Relaxed surfaces of Ba3GaO (Pm-3m)

Miller indices refer to the conventional cell with roughly a = 5.5 Å. A slab's termination, or an adsorbate's site, needn't be the most stable one. Unless it was free, the lattice is the bulk crystal's, which may come from another functional.

A (211) slab (15 Ba, 5 Ga and 5 O atoms, net moment 3.6 μB), relaxed in r2SCAN with the first 7 atoms held:
25
Lattice="7.6804 0 0 0 9.4065 0 0 0 26.8857" pbc="T T F"
Ba 1.92 3.136 12.334
Ba 5.76 3.136 12.334
O 0 1.568 13.443
Ga 0 6.271 13.443
Ba 3.84 6.271 13.443
Ba 1.92 0 14.551
Ba 5.76 0 14.551
Ba 7.665 9.338 7.492
Ba 3.83 2.45 9.174
O 0.008 7.723 9.175
Ga 0.006 2.902 9.398
Ba 1.945 6.202 9.857
Ba 5.791 6.152 9.858
O 3.846 4.474 10.944
Ba 7.67 9.297 11.275
Ga 3.841 9.197 11.493
Ga 3.841 3.345 15.393
Ba 7.67 3.245 15.611
O 3.846 8.068 15.942
Ba 1.945 6.34 17.029
Ba 5.791 6.39 17.028
Ga 0.006 0.234 17.488
Ba 3.83 0.685 17.711
O 0.008 4.819 17.71
Ba 7.665 3.204 19.393

A (110) slab (9 Ba, 3 Ga and 3 O atoms, net moment 1.1 μB), relaxed in r2SCAN with the first 7 atoms held:
15
Lattice="5.4309 0 0 0 7.6804 0 0 0 27.3206" pbc="T T F"
Ba 2.715 1.92 11.74
Ba 2.715 5.76 11.74
Ga 0 0 13.66
Ba 0 3.84 13.66
O 2.715 3.84 13.66
Ba 2.715 1.92 15.58
Ba 2.715 5.76 15.58
Ba 2.715 2.697 8.25
Ba 0 7.608 9.473
O 2.715 0.583 9.562
Ga 0 3.814 10.187
Ga 0 3.814 17.134
O 2.715 0.583 17.759
Ba 0 7.608 17.848
Ba 2.715 2.697 19.071

A (100) slab (6 Ba, 2 Ga and 2 O atoms, net moment 1.5 μB), relaxed in r2SCAN with the first 5 atoms held:
10
Lattice="5.4309 0 0 0 5.4309 0 0 0 23.9463" pbc="T T F"
Ba 2.715 0 10.615
Ba 0 2.715 10.615
O 2.715 2.715 10.615
Ga 0 0 13.331
Ba 2.715 2.715 13.331
Ba 2.715 2.715 7.832
Ga 0 0 8.4
O 2.715 2.715 15.893
Ba 2.715 0 16.092
Ba 0 2.715 16.092

A (210) slab (30 Ba, 10 Ga and 10 O atoms, net moment 0.5 μB), relaxed in r2SCAN with the first 14 atoms held:
50
Lattice="10.8617 0 0 0 12.1438 0 0 0 27.9438" pbc="T T F"
Ba 2.715 3.643 12.758
Ba 8.146 3.643 12.758
Ga 0 9.715 12.758
Ga 5.431 9.715 12.758
Ba 0 1.214 13.972
O 2.715 1.214 13.972
Ba 5.431 1.214 13.972
O 8.146 1.214 13.972
Ba 2.715 7.286 13.972
Ba 8.146 7.286 13.972
Ga 0 4.858 15.186
Ga 5.431 4.858 15.186
Ba 2.715 10.929 15.186
Ba 8.146 10.929 15.186
Ba 8.651 9.96 7.141
Ba 1.199 0.523 8.254
Ga 10.508 7.47 8.568
Ba 5.361 11.863 8.979
O 7.694 10.82 9.11
Ba 8.238 4.828 9.19
Ba 2.577 4.861 9.19
O 2.87 11.28 9.217
Ba 2.467 8.874 9.944
Ba 7.962 8.714 10.606
Ga 0.08 2.761 10.695
Ga 5.435 2.754 10.742
Ba 8.457 0.152 11.162
O 2.692 6.075 11.403
O 8.068 6.075 11.492
Ba 5.35 6.17 11.643
Ba 0.017 6.228 11.675
Ba 2.706 12.112 11.685
Ba 8.137 2.46 16.259
Ba 5.448 8.344 16.268
Ba 10.781 8.402 16.301
O 2.637 8.497 16.452
O 8.123 8.498 16.541
Ba 3.026 2.276 16.781
Ga 0.004 11.819 17.202
Ga 5.511 11.812 17.248
Ba 2.531 5.858 17.338
Ba 7.898 5.698 17.999
O 8.301 3.293 18.727
O 2.263 3.753 18.834
Ba 2.807 9.744 18.754
Ba 8.008 9.712 18.754
Ba 10.792 2.71 18.965
Ga 5.077 7.102 19.376
Ba 6.63 1.906 19.69
Ba 3.22 4.612 20.803

A (221) slab (36 Ba, 12 Ga and 12 O atoms, net moment 5.7 μB), relaxed in r2SCAN with the first 26 atoms held:
60
Lattice="12.1438 0 0 -4.8575 14.5725 0 0 0 26.6617" pbc="T T F"
Ba 0 2.024 11.521
O 6.072 2.024 11.521
Ba -1.214 5.667 11.521
Ba -2.429 9.31 11.521
O 3.643 9.31 11.521
Ba -3.643 12.953 11.521
Ba 8.501 2.834 12.426
Ga 7.286 6.477 12.426
Ba 6.072 10.12 12.426
Ga 4.858 13.763 12.426
Ba 6.072 0 13.331
O -1.214 3.643 13.331
Ba 4.858 3.643 13.331
Ba 3.643 7.286 13.331
O -3.643 10.929 13.331
Ba 2.429 10.929 13.331
Ga 2.429 0.81 14.236
Ba 1.214 4.453 14.236
Ga 0 8.096 14.236
Ba -1.214 11.739 14.236
Ba 10.929 1.619 15.141
O 3.643 5.262 15.141
Ba 9.715 5.262 15.141
Ba 8.501 8.905 15.141
O 1.214 12.549 15.141
Ba 7.286 12.549 15.141
Ba 9.381 6.994 8.225
Ba 6.719 14.044 8.223
Ba 1.217 3.267 8.329
Ba -1.269 10.657 8.293
O 4.398 13.617 8.446
Ga 9.808 3.57 9.228
Ga 7.407 10.492 9.236
Ba 7.809 0.686 9.272
O 1.244 1.03 9.532
O -1.19 8.314 9.464
Ba 3.738 11.597 9.547
Ba 4.983 7.854 9.815
Ba 6.07 4.041 9.9
Ba 3.716 0.956 10.387
Ba 1.232 8.392 10.439
Ga 2.699 4.959 10.866
Ga 0.058 12.099 10.959
Ga 7.33 2.332 15.716
Ga 4.575 9.679 15.747
Ba 6.128 5.743 16.286
Ba 3.726 13.311 16.283
Ba 2.422 6.894 16.766
Ba 1.033 10.629 16.859
Ba -0.25 14.355 17.095
O 10.607 0.119 17.185
O 8.026 7.336 17.173
Ga -0.287 4.39 17.449
Ga -2.552 11.188 17.428
Ba 2.952 3.14 17.468
O 2.84 0.94 18.237
Ba 6.578 9.198 18.303
Ba 9.378 1.993 18.393
Ba -2.055 7.344 18.423
Ba -4.083 14.369 18.503

A (310) slab (18 Ba, 6 Ga and 6 O atoms, net moment 0.2 μB), relaxed in r2SCAN with the first 12 atoms held:
30
Lattice="5.4309 0 0 0 17.1739 0 0 0 26.1043" pbc="T T F"
Ba 2.715 7.728 11.335
Ba 2.715 16.315 11.335
Ba 0 5.152 12.193
O 2.715 5.152 12.193
Ga 0 13.739 12.193
Ba 2.715 2.576 13.052
Ba 2.715 11.163 13.052
Ba 0 0 13.911
O 2.715 0 13.911
Ga 0 8.587 13.911
Ba 2.715 6.011 14.77
Ba 2.715 14.598 14.77
Ba 2.715 0.677 7.945
Ba 0 15.302 8.817
O 2.715 15.565 8.849
Ga 0 6.733 9.382
Ba 2.715 4.405 9.579
Ba 2.715 12.794 9.626
Ga 0 1.545 10.289
Ba 0 10.151 10.322
O 2.715 10.444 10.664
Ga 0 3.376 15.219
Ba 0 11.996 15.624
O 2.715 12.152 16.016
Ba 2.715 0.923 16.541
Ba 2.715 9.32 16.722
Ga 0 15.329 16.832
O 2.715 6.93 17.108
Ba 0 6.323 17.36
Ba 2.715 13.44 18.193

A (310) slab (18 Ba, 6 Ga and 6 O atoms, net moment 2.2 μB), relaxed in r2SCAN with the first 10 atoms held:
30
Lattice="5.4309 0 0 0 17.1739 0 0 0 25.2456" pbc="T T F"
Ba 2.715 4.293 11.335
Ba 2.715 12.88 11.335
Ga 0 1.717 12.193
Ba 0 10.304 12.193
O 2.715 10.304 12.193
Ba 2.715 7.728 13.052
Ba 2.715 16.315 13.052
Ba 0 5.152 13.911
O 2.715 5.152 13.911
Ga 0 13.739 13.911
Ba 2.715 14.168 7.916
Ba 2.715 5.898 8.021
Ba 0 3.318 8.752
O 2.715 3.551 8.824
Ga 0 12.251 9.304
Ba 2.715 9.658 9.547
Ba 2.715 0.867 9.558
O 2.715 15.45 10.12
Ga 0 6.676 10.31
Ba 0 15.468 10.566
Ba 2.715 2.525 14.813
Ba 2.715 10.823 14.907
Ga 0 8.458 15.244
O 2.715 17.092 15.396
Ba 0 0.095 15.822
Ba 2.715 14.413 16.323
Ba 2.715 6.122 16.535
Ga 0 3.591 16.773
O 2.715 12.062 17.048
Ba 0 11.593 17.364
